Relaxed structures from a DFT study of Y in place of Hf at the head-to-tail 90° domain wall on (011) in polar orthorhombic (Pca21) Hf0.5Zr0.5O2

They can include metastable forms and reference structures, such as a clean host or a free molecule. Learned potentials proposed many of the starting structures, and made any amorphous part.

The defect with the wall at one place (Hf43O176YZr44, charge -1), relaxed in r2SCAN+rVV10:
264
Lattice="7.1427 5.2514 0 0 10.5027 0 3.5713 -0.0123 39.4817" pbc="T T T"
O 1.472 3.411 0.33
O 1.472 8.662 0.331
O 4.935 3.731 0.795
O 1.532 6.104 0.798
O 4.935 8.983 0.796
O 1.533 11.356 0.798
Zr 3.215 2.51 0.923
Zr 3.216 7.761 0.923
Zr 6.752 7.958 0.859
Zr 6.752 13.209 0.858
O 5.073 6.36 0.99
O 5.074 11.611 0.99
O 6.833 9.709 2.194
O 6.832 14.96 2.194
O 2.998 4.125 2.506
O 2.998 9.376 2.506
Hf 4.886 5.074 2.626
O 7.175 7.105 2.64
Hf 4.886 10.326 2.626
O 7.175 12.357 2.64
O 3.203 6.718 2.74
O 3.204 11.969 2.74
Hf 1.357 5.427 2.763
Hf 1.357 10.678 2.764
O 4.985 8.6 3.891
O 4.985 13.851 3.891
Zr 3.034 2.786 4.422
O 1.191 3.826 4.362
O 5.412 5.968 4.37
Zr 3.034 8.037 4.422
O 1.19 9.077 4.361
O 5.412 11.22 4.37
O 1.446 1.198 4.621
O 1.446 6.449 4.621
Zr 6.69 7.728 4.568
Zr 6.69 12.979 4.567
O 3.204 4.54 5.69
O 3.204 9.791 5.69
O 3.691 7.174 6.147
O 6.506 9.318 6.144
O 3.691 12.425 6.148
O 6.506 14.569 6.144
Hf 1.225 5.09 6.212
Hf 1.225 10.341 6.212
Hf 4.9 5.421 6.345
Hf 4.9 10.672 6.345
O 6.769 6.663 6.408
O 6.769 11.914 6.408
O 1.396 3.345 7.439
O 1.396 8.596 7.439
O 4.72 3.849 7.932
O 1.871 5.957 7.926
O 4.72 9.101 7.932
O 1.871 11.209 7.926
Zr 6.562 8.041 8.015
Zr 6.562 13.292 8.015
Zr 3.098 2.479 8.127
Zr 3.098 7.731 8.127
O 4.974 6.463 8.206
O 4.974 11.714 8.206
O 6.749 4.528 9.304
O 6.749 9.779 9.305
O 2.923 4.064 9.707
O 7.252 7.16 9.714
O 2.923 9.315 9.707
O 7.252 12.411 9.714
Hf 4.758 5.105 9.796
Hf 4.758 10.357 9.796
Hf 1.324 5.408 9.924
Hf 1.324 10.659 9.924
O 3.152 6.673 9.976
O 3.152 11.924 9.976
O 4.928 3.375 11.045
O 4.928 8.627 11.045
O 1.215 3.816 11.508
O 5.328 6.018 11.496
O 1.215 9.067 11.508
O 5.328 11.269 11.496
Zr 2.998 2.744 11.617
Zr 2.998 7.996 11.617
Zr 6.663 7.77 11.685
Zr 6.663 13.021 11.685
O 1.38 1.168 11.784
O 1.38 6.419 11.784
O 3.184 4.429 13.089
O 3.184 9.681 13.088
O 6.531 4.137 13.153
O 6.531 9.388 13.154
O 3.563 1.82 13.337
O 3.562 7.071 13.337
Hf 8.314 10.354 13.405
Hf 8.314 15.605 13.405
Hf 4.918 5.401 13.512
O 6.639 6.742 13.488
Hf 4.918 10.652 13.512
O 6.639 11.993 13.489
O 1.379 3.385 14.658
O 1.379 8.636 14.658
O 5.071 3.741 15.135
O 5.07 8.992 15.135
Zr 3.249 2.718 15.239
O 8.413 6.079 15.171
Zr 3.249 7.969 15.24
O 8.413 11.33 15.171
Zr 6.785 7.738 15.322
Zr 6.785 12.989 15.322
O 4.918 6.37 15.369
O 4.919 11.622 15.369
O 3.157 4.47 16.524
O 3.157 9.721 16.524
O 7.001 4.098 16.859
O 7.001 9.349 16.86
O 2.782 1.862 16.998
Hf 5.11 5.06 17.003
O 2.782 7.113 16.999
Hf 5.11 10.311 17.003
O 6.781 6.686 17.125
O 6.782 11.938 17.126
Hf 8.63 5.417 17.152
Hf 8.63 10.668 17.152
O 4.995 3.321 18.22
O 4.995 8.571 18.221
O 4.544 5.946 18.728
O 8.804 9.077 18.715
O 4.544 11.197 18.726
O 8.803 14.33 18.715
Zr 6.95 8.032 18.807
Zr 6.95 13.284 18.807
Zr 3.293 2.458 18.949
O 8.541 6.451 18.997
Zr 3.291 7.711 18.95
O 8.543 11.701 18.998
O 6.768 4.55 20.014
O 6.77 9.799 20.012
O 3.487 4.039 20.497
O 6.263 7.173 20.507
O 3.486 9.293 20.497
O 6.261 12.424 20.503
Hf 8.755 5.074 20.591
Hf 8.758 10.32 20.588
Hf 5.074 5.413 20.724
Hf 5.077 10.662 20.726
O 3.211 1.382 20.78
O 3.211 6.635 20.783
O 8.564 13.812 21.743
O 8.565 8.555 21.751
O 5.281 3.848 22.291
O 8.073 5.931 22.29
O 5.282 9.105 22.291
O 8.064 11.177 22.277
Zr 3.412 2.782 22.387
Zr 3.411 8.044 22.387
Zr 6.875 7.706 22.515
Zr 6.881 12.952 22.51
O 5.003 6.468 22.578
O 5.003 11.718 22.574
O 3.207 4.558 23.552
O 3.219 9.826 23.555
O 2.634 7.2 24.046
O 2.693 1.931 24.078
O 7.091 4.017 24.079
Hf 5.214 5.069 24.148
O 7.081 9.283 24.066
Hf 5.216 10.333 24.165
Hf 8.666 5.413 24.305
Hf 8.659 10.667 24.293
O 6.803 6.628 24.37
O 6.789 11.878 24.354
O 5.014 8.583 25.338
O 5.016 3.343 25.38
O 4.432 5.972 25.745
O 8.927 14.366 25.833
O 8.86 9.118 25.86
O 4.516 11.192 25.868
Zr 7.008 8.042 25.966
Zr 7.033 13.294 25.962
Zr 3.313 2.454 26.1
Zr 3.318 7.697 26.077
O 8.574 11.72 26.149
O 8.609 6.467 26.159
O 6.935 4.502 27.129
O 6.804 9.835 27.153
O 3.423 3.946 27.686
Hf 8.816 5.06 27.745
O 6.352 7.244 27.679
O 3.532 9.264 27.679
Hf 8.789 10.33 27.745
O 6.268 12.44 27.673
Y 5.106 5.367 27.847
O 3.168 6.656 27.948
Hf 5.103 10.663 27.874
O 3.242 1.365 27.955
O 8.57 8.602 29.01
O 8.596 13.831 28.977
Zr 3.422 2.765 29.545
O 8.119 5.934 29.465
Zr 3.455 8.017 29.541
O 5.308 9.119 29.468
O 8.084 11.18 29.466
O 5.267 3.784 29.561
Zr 6.884 7.703 29.667
O 5.016 11.685 29.742
Zr 6.895 12.957 29.66
O 4.994 6.519 29.837
O 3.229 4.539 30.807
O 3.244 9.779 30.8
O 7.09 4.036 31.277
Hf 5.228 5.081 31.319
O 9.876 7.156 31.275
O 7.073 9.289 31.29
Hf 5.229 10.333 31.321
O 9.829 12.426 31.264
Hf 8.679 5.401 31.45
Hf 8.668 10.657 31.442
O 6.839 6.634 31.543
O 6.801 11.901 31.532
O 5.039 3.339 32.59
O 5.033 8.577 32.56
O 4.558 5.942 33.047
Zr 7.02 8.017 33.121
O 8.858 9.082 33.065
O 4.564 11.19 33.051
Zr 7.018 13.274 33.122
O 8.858 14.34 33.068
Zr 3.337 2.461 33.236
Zr 3.33 7.71 33.22
O 8.604 6.439 33.334
O 8.589 11.688 33.325
O 6.828 4.504 34.447
O 6.824 9.751 34.444
O 3.501 4.047 34.847
O 6.32 7.142 34.839
O 3.507 9.296 34.841
O 6.325 12.393 34.841
Hf 8.819 5.087 34.907
Hf 8.813 10.339 34.904
Hf 5.105 5.391 35.023
Hf 5.107 10.643 35.029
O 3.272 1.408 35.098
O 3.265 6.661 35.089
O 8.641 8.618 36.193
O 8.643 13.87 36.194
O 5.215 3.801 36.646
O 8.236 5.997 36.621
O 5.214 9.052 36.647
O 8.235 11.247 36.621
Zr 3.433 2.729 36.723
Zr 3.433 7.977 36.718
Zr 6.905 7.751 36.789
Zr 6.906 13.003 36.79
O 5.036 6.398 36.895
O 5.039 11.652 36.9
O 10.385 9.657 38.233
O 10.385 14.908 38.233
O 7.03 4.102 38.317
O 7.03 9.352 38.318
O 10.002 12.307 38.45
Hf 5.25 5.094 38.515
O 10.001 7.056 38.452
Hf 5.249 10.344 38.517
Hf 8.65 5.38 38.612
O 6.908 6.715 38.604
Hf 8.649 10.632 38.612
O 6.91 11.967 38.605

The defect with the wall at one place (Hf43O176YZr44, charge -1), relaxed in r2SCAN+rVV10:
264
Lattice="7.1427 5.2514 0 0 10.5027 0 3.5713 -0.0123 39.4817" pbc="T T T"
O 1.446 3.39 0.282
O 1.445 8.641 0.282
O 4.896 3.746 0.759
O 1.555 6.084 0.796
O 4.897 8.997 0.759
O 1.555 11.335 0.796
Zr 3.182 2.492 0.947
Zr 3.182 7.743 0.947
Zr 6.718 7.974 0.864
Zr 6.718 13.226 0.863
O 5.049 6.376 0.993
O 5.048 11.627 0.994
O 6.81 9.726 2.148
O 6.81 14.978 2.149
O 2.966 4.104 2.484
O 2.966 9.355 2.484
Hf 4.858 5.066 2.627
O 7.185 7.119 2.623
Hf 4.858 10.317 2.627
O 7.185 12.371 2.622
O 3.186 6.692 2.75
Hf 1.337 5.423 2.776
Hf 1.337 10.674 2.777
O 3.186 11.944 2.751
O 4.973 8.577 3.845
O 4.972 13.83 3.844
O 1.164 3.833 4.34
O 1.163 9.083 4.339
Zr 3.016 2.787 4.431
O 5.423 5.952 4.352
Zr 3.018 8.037 4.431
O 5.423 11.203 4.351
O 1.425 1.205 4.623
O 1.426 6.457 4.622
Zr 6.676 7.717 4.575
Zr 6.674 12.967 4.573
O 3.199 4.556 5.638
O 3.198 9.805 5.636
O 3.705 7.179 6.131
O 6.481 9.3 6.121
O 3.706 12.43 6.128
O 6.48 14.548 6.121
Hf 1.212 5.08 6.215
Hf 1.21 10.326 6.212
Hf 4.893 5.419 6.349
O 6.756 6.641 6.407
Hf 4.89 10.669 6.35
O 6.757 11.891 6.404
O 1.403 3.316 7.368
O 1.403 8.561 7.375
O 4.686 3.854 7.915
O 1.895 5.938 7.914
O 4.686 9.111 7.915
O 1.903 11.184 7.901
Zr 6.556 8.05 8.011
Zr 6.555 13.291 8.012
Zr 3.087 2.455 8.135
Zr 3.093 7.712 8.14
O 4.965 6.474 8.202
O 4.965 11.724 8.198
O 6.761 4.564 9.177
O 6.748 9.833 9.179
O 2.877 4.024 9.703
O 7.333 7.206 9.67
O 2.887 9.29 9.69
O 7.274 12.44 9.702
Hf 4.754 5.076 9.772
Hf 4.752 10.339 9.79
Hf 1.302 5.419 9.929
Hf 1.309 10.674 9.916
O 3.165 6.635 9.994
O 3.179 11.884 9.978
O 4.952 3.348 11.003
O 4.954 8.59 10.963
O 5.535 5.979 11.37
O 1.041 3.87 11.457
O 1.107 9.124 11.484
O 5.451 11.199 11.493
Zr 2.935 2.798 11.586
Zr 2.96 8.049 11.591
Zr 6.649 7.703 11.7
Zr 6.655 12.963 11.724
O 1.394 1.223 11.773
O 1.359 6.474 11.783
O 3.033 4.508 12.754
O 3.164 9.841 12.777
O 3.699 1.943 13.298
O 6.544 3.953 13.31
O 3.615 7.25 13.304
O 6.436 9.271 13.304
Hf 8.293 10.318 13.37
Hf 8.32 15.588 13.37
Y 4.862 5.375 13.472
Hf 4.865 10.67 13.497
O 6.8 6.663 13.572
O 6.726 11.874 13.579
O 1.371 3.335 14.601
O 1.397 8.608 14.633
O 1.883 0.684 15.091
O 1.848 5.941 15.089
O 4.659 9.125 15.092
O 4.7 3.79 15.185
Zr 6.513 8.024 15.165
Zr 6.545 13.274 15.17
Zr 3.072 2.461 15.285
Zr 3.083 7.709 15.292
O 4.951 11.691 15.367
O 4.973 6.525 15.461
O 6.738 4.546 16.431
O 6.724 9.786 16.424
O 2.877 4.042 16.902
Hf 4.739 5.087 16.944
O 7.281 7.182 16.889
O 2.894 9.295 16.915
Hf 4.737 10.34 16.945
O 7.235 12.415 16.9
Hf 8.441 5.412 17.066
Hf 8.43 10.659 17.074
O 3.166 1.404 17.157
O 3.129 6.64 17.167
O 4.928 3.345 18.213
O 4.934 8.583 18.184
Zr 2.949 2.778 18.746
O 5.409 5.947 18.672
Zr 2.947 8.023 18.746
O 8.251 9.095 18.693
O 5.404 11.196 18.675
O 8.251 14.341 18.689
Zr 6.636 7.716 18.845
Zr 6.63 12.97 18.861
O 8.52 6.443 18.95
O 8.506 11.697 18.958
O 3.139 4.511 20.07
O 3.142 9.758 20.067
O 3.643 1.897 20.465
O 6.464 4.053 20.472
Hf 8.296 5.094 20.528
O 3.647 7.149 20.464
O 6.459 9.302 20.467
Hf 8.291 10.345 20.531
Hf 4.862 5.397 20.648
O 6.701 6.667 20.715
Hf 4.859 10.649 20.654
O 6.695 11.917 20.723
O 8.467 8.623 21.817
O 8.469 13.874 21.817
O 8.877 6 22.244
O 8.876 11.252 22.245
O 4.75 3.808 22.27
Zr 6.533 7.984 22.342
O 4.75 9.059 22.272
Zr 6.533 13.239 22.348
Zr 3.06 2.505 22.415
Zr 3.061 7.756 22.414
O 4.931 6.406 22.52
O 4.928 11.659 22.525
O 2.935 4.105 23.945
O 6.723 4.413 23.855
O 2.935 9.355 23.945
O 6.723 9.664 23.855
Hf 4.716 5.099 24.14
O 7.111 7.064 24.073
Hf 4.716 10.35 24.141
O 7.111 12.315 24.075
O 3.057 1.468 24.23
Hf 8.459 5.386 24.236
O 3.06 6.719 24.229
Hf 8.459 10.637 24.236
O 4.923 3.405 25.436
O 4.923 8.656 25.438
O 4.869 6.1 25.903
O 8.6 8.975 25.902
O 4.869 11.352 25.903
O 8.6 14.226 25.902
Zr 3.178 2.505 26.028
Zr 3.177 7.756 26.027
Zr 6.783 7.948 25.964
Zr 6.783 13.2 25.966
O 8.463 6.352 26.096
O 8.464 11.603 26.095
O 6.704 4.448 27.302
O 6.704 9.7 27.302
O 3.396 4.119 27.611
O 3.396 9.371 27.611
Hf 8.649 5.067 27.732
O 6.366 7.096 27.748
Hf 8.65 10.319 27.732
O 6.366 12.347 27.748
O 3.193 1.461 27.843
O 3.193 6.713 27.843
Hf 5.037 5.421 27.869
Hf 5.037 10.671 27.869
O 8.553 8.593 28.998
O 8.553 13.844 28.998
Zr 3.36 2.778 29.528
O 5.204 3.818 29.467
O 8.127 5.962 29.476
Zr 3.36 8.03 29.528
O 5.204 9.069 29.467
O 8.128 11.213 29.476
O 4.949 6.442 29.727
Zr 6.848 7.721 29.674
O 4.949 11.693 29.727
Zr 6.848 12.972 29.675
O 3.192 4.532 30.797
O 3.191 9.783 30.797
O 7.032 4.06 31.25
Hf 5.169 5.083 31.318
O 9.848 7.166 31.254
O 7.032 9.311 31.25
Hf 5.169 10.334 31.318
O 9.848 12.418 31.254
Hf 8.638 5.414 31.451
O 6.769 6.656 31.514
Hf 8.638 10.665 31.451
O 6.769 11.907 31.514
O 4.999 3.337 32.545
O 4.999 8.589 32.545
O 4.524 5.95 33.032
O 8.818 9.093 33.038
O 4.524 11.201 33.032
O 8.818 14.344 33.038
Zr 6.976 8.033 33.122
Zr 6.976 13.285 33.122
Zr 3.298 2.472 33.233
Zr 3.298 7.723 33.233
O 8.564 6.455 33.312
O 8.564 11.707 33.312
O 6.789 4.52 34.411
O 6.789 9.772 34.411
O 3.473 4.056 34.813
O 6.286 7.152 34.82
O 3.473 9.307 34.813
O 6.286 12.404 34.82
Hf 8.78 5.098 34.902
Hf 8.78 10.349 34.902
Hf 5.071 5.401 35.031
Hf 5.071 10.652 35.031
O 3.243 1.414 35.082
O 3.243 6.665 35.083
O 8.61 8.619 36.151
O 8.611 13.871 36.151
O 5.181 3.809 36.614
O 8.21 6.01 36.602
O 5.18 9.06 36.614
O 8.21 11.261 36.602
Zr 3.398 2.737 36.723
Zr 3.398 7.989 36.723
Zr 6.876 7.763 36.791
Zr 6.876 13.014 36.791
O 5.015 6.412 36.89
O 5.015 11.664 36.891
O 10.354 9.673 38.195
O 10.354 14.924 38.196
O 7.007 4.129 38.26
O 7.007 9.381 38.26
O 9.976 7.064 38.443
O 9.975 12.315 38.443
Hf 5.224 5.095 38.512
Hf 5.224 10.346 38.512
Hf 8.62 5.393 38.618
O 6.899 6.735 38.594
Hf 8.62 10.645 38.618
O 6.899 11.986 38.595

The defect with the wall at one place (Hf43O176YZr44, charge -1), relaxed in r2SCAN+rVV10:
264
Lattice="7.1427 5.2514 0 0 10.5027 0 3.5713 -0.0123 39.4817" pbc="T T T"
O 1.47 3.403 0.301
O 1.47 8.654 0.301
O 4.928 3.74 0.774
O 1.549 6.099 0.792
O 4.928 8.991 0.774
O 1.549 11.35 0.792
Zr 3.21 2.504 0.93
Zr 3.21 7.756 0.93
Zr 6.747 7.967 0.857
Zr 6.747 13.218 0.857
O 5.072 6.37 0.988
O 5.072 11.621 0.988
O 6.831 9.719 2.167
O 6.831 14.97 2.167
O 2.991 4.119 2.488
O 2.991 9.37 2.489
Hf 4.882 5.073 2.622
O 7.186 7.113 2.629
Hf 4.882 10.325 2.622
O 7.186 12.365 2.629
O 3.202 6.709 2.739
O 3.202 11.96 2.739
Hf 1.355 5.428 2.765
Hf 1.355 10.679 2.765
O 4.985 8.593 3.865
O 4.985 13.845 3.865
O 1.185 3.831 4.344
O 1.185 9.082 4.344
Zr 3.032 2.789 4.421
O 5.422 5.964 4.356
Zr 3.032 8.04 4.421
O 5.422 11.216 4.356
O 1.441 1.205 4.616
O 1.441 6.456 4.616
Zr 6.689 7.727 4.567
Zr 6.689 12.978 4.567
O 3.204 4.547 5.664
O 3.204 9.798 5.664
O 3.698 7.178 6.133
O 6.502 9.316 6.127
O 3.698 12.429 6.133
O 6.502 14.567 6.127
Hf 1.223 5.09 6.208
Hf 1.223 10.341 6.208
Hf 4.9 5.422 6.343
Hf 4.9 10.673 6.343
O 6.764 6.658 6.402
O 6.764 11.91 6.402
O 1.397 3.341 7.414
O 1.397 8.592 7.414
O 4.716 3.853 7.913
O 1.876 5.957 7.91
O 4.717 9.105 7.913
O 1.877 11.209 7.91
Zr 6.561 8.043 8.012
Zr 6.561 13.294 8.012
Zr 3.097 2.481 8.126
Zr 3.097 7.733 8.125
O 4.97 6.469 8.198
O 4.97 11.72 8.198
O 6.749 4.533 9.284
O 6.749 9.784 9.286
O 2.921 4.064 9.686
O 7.257 7.161 9.697
O 2.922 9.316 9.685
O 7.254 12.411 9.699
Hf 4.756 5.107 9.792
Hf 4.756 10.36 9.792
Hf 1.325 5.408 9.921
Hf 1.326 10.659 9.92
O 3.145 6.672 9.965
O 3.146 11.923 9.966
O 4.927 3.373 11.019
O 4.927 8.625 11.018
O 1.224 3.813 11.49
O 5.317 6.029 11.48
O 1.225 9.061 11.486
O 5.316 11.279 11.485
Zr 3.004 2.742 11.617
Zr 3.005 7.992 11.615
Zr 6.665 7.777 11.679
Zr 6.665 13.025 11.681
O 1.376 1.167 11.773
O 1.375 6.418 11.775
O 6.53 4.158 13.101
O 3.192 4.427 13.079
O 6.529 9.412 13.108
O 3.192 9.679 13.074
O 3.552 1.813 13.334
O 3.553 7.064 13.332
Hf 8.316 10.351 13.402
Hf 8.317 15.597 13.395
Hf 4.925 5.409 13.513
O 6.627 6.76 13.472
Hf 4.922 10.662 13.514
O 6.63 12.009 13.482
O 1.379 3.369 14.621
O 1.379 8.616 14.624
O 5.101 3.756 15.115
O 5.093 8.999 15.118
Zr 3.265 2.749 15.23
O 8.351 6.045 15.165
Zr 3.259 7.98 15.233
O 8.381 11.311 15.174
Zr 6.803 7.713 15.335
Zr 6.799 12.973 15.342
O 4.926 6.386 15.364
O 4.923 11.641 15.373
O 3.177 4.504 16.477
O 3.16 9.733 16.485
O 7.016 4.082 16.851
O 7.027 9.317 16.867
O 2.704 1.909 16.957
Hf 5.129 5.067 17.003
O 2.778 7.132 16.989
Hf 5.126 10.296 16.984
O 6.763 6.661 17.134
O 6.79 11.914 17.143
Hf 8.637 5.417 17.152
Hf 8.648 10.666 17.164
O 5.004 3.341 18.221
O 5.005 8.601 18.271
O 4.466 11.237 18.608
O 1.732 3.835 18.683
O 4.534 5.946 18.732
O 8.806 14.342 18.709
Zr 6.987 8.039 18.81
Zr 6.961 13.288 18.812
Zr 3.3 2.445 18.939
O 8.534 6.456 18.995
Zr 3.291 7.704 18.967
O 8.572 11.706 19.006
O 6.779 4.568 20.02
O 6.91 9.738 19.995
O 3.502 4.017 20.53
O 6.26 7.179 20.53
O 3.389 9.204 20.538
O 6.344 12.485 20.532
Hf 8.752 5.072 20.6
Hf 8.783 10.304 20.6
Hf 5.081 5.407 20.73
Y 5.082 10.614 20.701
O 3.14 1.403 20.796
O 3.216 6.615 20.806
O 8.574 8.576 21.837
O 8.547 13.849 21.87
O 5.282 3.861 22.321
O 8.061 5.924 22.322
O 8.094 11.181 22.32
Zr 3.428 2.763 22.395
Zr 3.395 8.016 22.4
O 5.244 9.03 22.413
Zr 6.872 7.701 22.517
Zr 6.86 12.949 22.522
O 4.992 6.43 22.596
O 4.969 11.765 22.688
O 3.219 4.529 23.648
O 3.205 9.792 23.655
O 2.659 1.923 24.118
O 7.053 4.032 24.142
O 2.704 7.156 24.128
O 7.07 9.282 24.129
Hf 5.205 5.075 24.174
Hf 5.205 10.326 24.172
Hf 8.644 5.404 24.297
Hf 8.656 10.651 24.303
O 6.776 6.644 24.388
O 6.812 11.881 24.397
O 5.005 3.313 25.397
O 5.01 8.578 25.427
O 4.527 5.931 25.904
O 8.848 9.093 25.922
O 4.522 11.185 25.9
O 8.848 14.338 25.919
Zr 6.997 8.028 25.973
Zr 6.999 13.273 25.972
Zr 3.306 2.447 26.074
Zr 3.312 7.701 26.089
O 8.566 6.439 26.18
O 8.579 11.693 26.187
O 6.794 4.534 27.228
O 6.798 9.79 27.23
O 3.506 4.032 27.697
Hf 8.789 5.075 27.75
O 6.283 7.163 27.694
O 3.501 9.286 27.703
O 6.279 12.416 27.692
Hf 8.794 10.326 27.753
Hf 5.093 5.406 27.875
Hf 5.09 10.657 27.869
O 3.223 1.392 27.954
O 3.23 6.643 27.962
O 8.592 8.572 28.973
O 8.59 13.822 28.973
Zr 3.438 2.774 29.542
O 5.287 3.839 29.489
O 8.111 5.935 29.473
Zr 3.438 8.028 29.547
O 5.287 9.09 29.488
O 8.111 11.188 29.474
Zr 6.893 7.705 29.656
O 5.011 11.695 29.747
Zr 6.893 12.955 29.655
O 5.014 6.446 29.752
O 3.235 4.538 30.795
O 3.235 9.789 30.797
O 7.084 4.039 31.267
Hf 5.229 5.08 31.323
O 9.867 7.166 31.261
O 7.084 9.291 31.267
Hf 5.23 10.332 31.322
O 9.867 12.417 31.262
Hf 8.675 5.409 31.448
Hf 8.676 10.66 31.448
O 6.812 6.646 31.527
O 6.81 11.898 31.526
O 5.036 3.33 32.55
O 5.036 8.582 32.549
O 4.558 5.943 33.04
O 4.559 11.194 33.039
Zr 7.019 8.026 33.119
O 8.86 9.09 33.052
Zr 7.019 13.277 33.119
O 8.86 14.342 33.053
Zr 3.335 2.464 33.23
Zr 3.335 7.715 33.231
O 8.598 6.448 33.321
O 8.597 11.699 33.321
O 6.824 4.513 34.42
O 6.824 9.764 34.42
O 3.507 4.049 34.827
O 6.317 7.15 34.827
O 3.508 9.3 34.827
O 6.318 12.401 34.827
Hf 8.816 5.092 34.902
Hf 8.816 10.343 34.902
Hf 5.106 5.397 35.027
Hf 5.106 10.649 35.027
O 3.271 1.409 35.088
O 3.271 6.661 35.088
O 8.641 8.617 36.167
O 8.641 13.869 36.167
O 5.215 3.808 36.627
O 8.232 6.001 36.608
O 5.215 9.059 36.627
O 8.232 11.252 36.608
Zr 3.432 2.734 36.719
Zr 3.432 7.986 36.719
Zr 6.905 7.757 36.788
Zr 6.906 13.008 36.788
O 5.041 6.409 36.892
O 5.041 11.66 36.892
O 10.383 9.668 38.207
O 10.383 14.92 38.207
O 7.033 4.114 38.287
O 7.033 9.366 38.287
O 9.998 7.063 38.442
O 9.998 12.314 38.442
Hf 5.251 5.096 38.511
Hf 5.251 10.348 38.511
Hf 8.648 5.388 38.612
O 6.916 6.724 38.597
Hf 8.648 10.639 38.612
O 6.916 11.976 38.597
